Relaxed surfaces of Al7O9 (P-3)

Miller indices refer to the conventional cell with roughly a = 4.8 Å, c = 15.4 Å. A slab's termination, or an adsorbate's site, needn't be the most stable one. Unless it was free, the lattice is the bulk crystal's, which may come from another functional.

A (0001) slab (28 Al and 36 O atoms), relaxed in r2SCAN with the first 30 atoms held:
64
Lattice="4.765 0 0 0 8.2533 0 0 0 28.7182" pbc="T T F"
Al 0 0 11.242
Al 2.383 4.127 11.242
O 4.036 1.487 12.083
O 1.46 2.752 12.083
O 4.035 4.015 12.083
O 1.653 5.613 12.083
O 3.842 6.878 12.083
O 1.652 8.142 12.083
Al 2.383 1.376 12.922
Al 0 5.502 12.922
Al 0 2.751 13.409
Al 2.383 6.878 13.409
O 3.113 0.112 14.248
O 0.923 1.375 14.248
O 3.112 2.64 14.248
O 0.73 4.238 14.248
O 3.305 5.502 14.248
O 0.729 6.766 14.248
Al 0 0 15.089
Al 2.383 4.127 15.089
Al 2.383 1.376 15.57
Al 0 5.502 15.57
O 1.462 0.001 16.413
O 4.033 1.265 16.413
O 1.653 2.86 16.413
O 3.844 4.128 16.413
O 1.651 5.392 16.413
O 4.035 6.987 16.413
Al 0 2.751 17.261
Al 2.383 6.878 17.261
Al 0 2.751 7.62
Al 2.382 6.878 7.62
O 1.575 0.1 7.76
O 3.89 1.314 7.76
O 1.682 2.712 7.761
O 3.958 4.227 7.76
O 1.508 5.44 7.76
O 4.065 6.838 7.761
Al 0 0 8.634
Al 2.383 4.126 8.634
Al 2.383 1.375 8.897
Al 0 5.502 8.897
O 0.738 1.285 9.905
O 3.126 2.845 9.905
O 0.901 4.124 9.905
O 3.121 5.411 9.905
O 0.743 6.972 9.905
O 3.283 8.25 9.905
Al 0 2.751 10.781
Al 2.383 6.878 10.781
Al 2.389 4.124 17.713
Al 4.756 8.251 17.753
O 3.31 2.748 18.537
O 0.74 4.008 18.511
O 3.089 5.604 18.575
O 0.89 6.879 18.615
O 3.115 8.155 18.575
O 0.708 1.464 18.662
Al 4.738 5.465 19.376
Al 2.404 1.375 19.451
Al 0.019 2.82 19.923
Al 2.344 6.864 20.067
Al 2.415 3.289 21.484
Al 0.011 4.575 21.859

A (01-12) slab (42 Al and 54 O atoms), relaxed in r2SCAN:
96
Lattice="4.765 0 0 0 17.4682 0 0 0 24.3833" pbc="T T F"
O 3.687 9.448 6.967
Al 4.554 7.841 7.076
O 3.086 12.094 7.343
Al 2.086 8.798 7.433
O 3.924 14.65 7.497
O 3.133 17.179 7.623
Al 4.425 10.969 7.738
O 4.043 2.218 7.768
Al 2.441 13.728 7.822
O 3.253 4.731 7.855
Al 4.605 16.267 7.983
Al 2.539 1.342 8.112
O 1.263 10.219 8.081
Al 4.722 3.844 8.227
Al 2.604 6.369 8.15
O 0.849 12.669 8.34
O 1.392 15.187 8.43
O 0.926 0.234 8.592
O 1.499 2.783 8.688
O 1.025 5.307 8.798
Al 2.189 11.513 8.931
Al 4.696 14.009 9.128
Al 2.332 16.549 9.275
Al 0.022 1.612 9.421
O 3.729 10.697 9.387
Al 2.443 4.184 9.513
Al 0.14 6.758 9.591
O 3.031 13.289 9.566
O 3.988 15.799 9.706
O 3.116 0.875 9.831
O 4.089 3.429 9.946
O 3.205 6.052 10.007
O 1.505 11.452 10.732
Al 4.615 10.702 10.872
O 0.641 13.99 10.909
O 1.612 16.531 11.026
O 0.757 1.636 11.14
O 1.712 4.217 11.241
Al 2.288 13.258 11.19
O 0.857 6.811 11.367
Al 4.72 15.751 11.368
Al 2.391 0.844 11.496
Al 0.061 3.406 11.606
Al 2.496 5.982 11.697
O 3.726 11.998 11.883
Al 0.15 8.453 11.957
O 3.23 14.579 12.04
O 3.815 17.159 12.137
O 3.332 2.259 12.247
O 3.918 4.839 12.343
Al 2.232 10.965 12.427
O 3.421 7.42 12.5
Al 4.652 13.436 12.686
Al 2.321 16.012 12.777
Al 4.756 1.106 12.888
Al 2.427 3.667 13.015
O 1.526 12.607 13.017
O 0.671 15.201 13.142
O 1.625 0.313 13.244
Al 0.095 6.16 13.193
O 0.77 2.887 13.358
O 1.742 5.428 13.475
Al 2.533 8.716 13.511
O 0.878 7.966 13.651
O 3.943 13.366 14.376
O 3.058 15.989 14.438
O 4.031 1.075 14.552
O 3.16 3.619 14.678
O 4.117 6.129 14.817
Al 2.242 12.66 14.792
Al 4.705 15.234 14.871
Al 2.36 0.338 14.963
O 3.419 8.721 14.996
Al 0.051 2.869 15.108
Al 2.452 5.409 15.255
Al 0.193 7.905 15.453
O 1.358 14.111 15.585
O 0.883 16.635 15.695
O 1.456 1.716 15.792
O 0.991 4.231 15.953
O 1.534 6.749 16.043
Al 4.544 13.049 16.233
Al 2.426 15.574 16.156
Al 4.609 0.608 16.271
O 1.119 9.199 16.302
Al 2.543 3.151 16.4
O 3.895 14.687 16.528
Al 4.706 5.689 16.561
Al 2.723 8.449 16.645
O 3.105 17.2 16.615
O 4.014 2.239 16.76
O 3.223 4.768 16.886
O 4.062 7.324 17.041
Al 0.297 10.619 16.951
Al 2.594 11.577 17.307
O 3.46 9.97 17.417

A (11-20) slab (70 Al and 90 O atoms), relaxed in r2SCAN:
160
Lattice="8.2533 0 0 0 15.3955 0 0 0 25.2966" pbc="T T F"
Al 4.595 4.971 5.961
O 4.258 3.359 6.93
O 1.346 9.894 7.017
O 6.963 14.17 6.977
O 1.168 3.161 7.135
Al 5.638 8.534 7.13
O 7.008 3.051 7.172
O 4.328 9.825 7.182
O 6.769 9.955 7.186
O 1.582 14.176 7.244
O 4.031 14.3 7.256
Al 2.687 3.884 7.623
Al 2.913 6.479 7.648
Al 2.741 9.157 7.667
Al 5.635 14.814 7.844
Al 8.225 1.934 7.946
Al 5.488 2.504 7.909
Al 8.195 4.369 7.857
Al 0.037 10.526 7.914
Al 0.023 13.543 7.897
Al 2.799 0.058 7.972
Al 2.781 13.021 7.979
Al 5.513 10.98 8.072
O 1.401 5.452 8.447
O 6.722 0.963 8.513
O 4.213 1.153 8.467
O 7.021 12.02 8.577
O 1.252 12.058 8.557
O 1.381 1.01 8.718
O 6.963 5.314 8.688
O 4.117 12.052 8.761
O 4.177 5.9 8.885
Al 5.856 6.644 9.088
O 0.002 3.186 9.392
O 2.861 3.303 9.441
O 5.39 3.272 9.543
O 2.774 14.264 9.468
O 0.078 9.774 9.606
O 2.631 9.863 9.589
O 5.453 9.977 9.566
O 5.624 14.22 9.578
O 8.15 14.258 9.589
Al 1.228 6.109 10.137
Al 6.864 0.194 10.246
Al 4.147 1.94 10.199
Al 4.1 4.61 10.177
Al 1.36 11.263 10.247
Al 6.883 12.9 10.242
Al 1.407 2.416 10.255
Al 6.916 4.221 10.261
Al 1.429 8.637 10.314
Al 6.738 8.978 10.259
Al 4.15 13.41 10.338
Al 1.359 15.132 10.301
Al 4.07 10.733 10.362
O 2.646 1.089 10.944
O 5.59 5.424 10.883
O 0.117 1.06 10.962
O 8.199 5.325 11.032
O 2.85 12.084 11.02
O 5.369 12.121 11.042
O 5.495 1.064 11.14
O 2.709 5.43 11.118
O 8.242 12.07 11.179
O 4.113 3.25 11.682
O 6.88 14.296 11.748
O 1.345 9.898 11.776
O 1.292 3.222 11.925
O 6.992 3.261 11.92
O 1.489 14.302 11.95
O 4.185 9.927 12.044
O 6.739 9.884 11.963
O 4.009 14.293 11.958
Al 5.602 6.227 12.458
Al 2.771 6.7 12.526
Al 2.749 0.252 12.643
Al 0.003 1.933 12.616
Al 5.51 2.423 12.594
Al 2.764 4.083 12.601
Al 0.038 4.599 12.647
Al 8.216 10.796 12.649
Al 5.489 11.312 12.696
Al 2.743 12.973 12.702
Al 8.25 13.462 12.681
Al 5.504 15.144 12.654
Al 5.482 8.695 12.77
Al 2.651 9.168 12.839
O 4.244 1.102 13.338
O 6.764 1.093 13.347
O 1.514 5.511 13.333
O 4.068 5.469 13.253
O 1.261 12.135 13.376
O 6.961 12.173 13.372
O 1.373 1.099 13.549
O 6.908 5.497 13.52
O 4.14 12.146 13.615
O 0.012 3.325 14.117
O 5.544 9.966 14.179
O 2.758 14.331 14.157
O 2.885 3.274 14.255
O 5.404 3.311 14.277
O 0.054 10.07 14.265
O 8.136 14.336 14.334
O 2.663 9.972 14.414
O 5.607 14.307 14.353
Al 4.183 4.662 14.934
Al 6.894 0.264 14.996
Al 4.103 1.986 14.959
Al 1.515 6.418 15.037
Al 6.825 6.759 14.982
Al 1.337 11.175 15.035
Al 6.847 12.98 15.041
Al 1.37 2.496 15.055
Al 6.893 4.132 15.05
Al 4.153 10.786 15.119
Al 4.106 13.455 15.098
Al 1.389 15.202 15.051
Al 7.025 9.287 15.16
O 0.103 1.137 15.708
O 2.629 1.175 15.718
O 2.8 5.419 15.73
O 5.622 5.533 15.708
O 8.176 5.622 15.691
O 5.479 1.131 15.828
O 2.863 12.124 15.754
O 5.393 12.092 15.855
O 8.251 12.209 15.904
Al 2.397 8.752 16.208
O 4.076 9.496 16.412
O 4.136 3.343 16.535
O 1.291 10.082 16.608
O 6.872 14.386 16.579
O 7.001 3.337 16.74
O 1.232 3.376 16.72
O 6.852 9.943 16.849
O 4.041 14.242 16.83
O 1.531 14.433 16.783
Al 2.74 4.416 17.225
Al 5.472 2.375 17.317
Al 5.454 15.337 17.325
Al 8.23 1.852 17.399
Al 8.217 4.87 17.382
Al 0.059 11.027 17.44
Al 2.765 12.892 17.387
Al 0.028 13.462 17.351
Al 2.619 0.582 17.453
Al 5.513 6.239 17.63
Al 5.341 8.916 17.649
Al 5.567 11.512 17.673
O 4.223 1.095 18.04
O 6.672 1.219 18.052
O 1.485 5.441 18.11
O 3.926 5.57 18.115
O 1.246 12.345 18.124
Al 2.615 6.861 18.166
O 7.086 12.234 18.162
O 1.29 1.225 18.319
O 6.907 5.502 18.28
O 3.996 12.036 18.367
Al 3.658 10.425 19.336
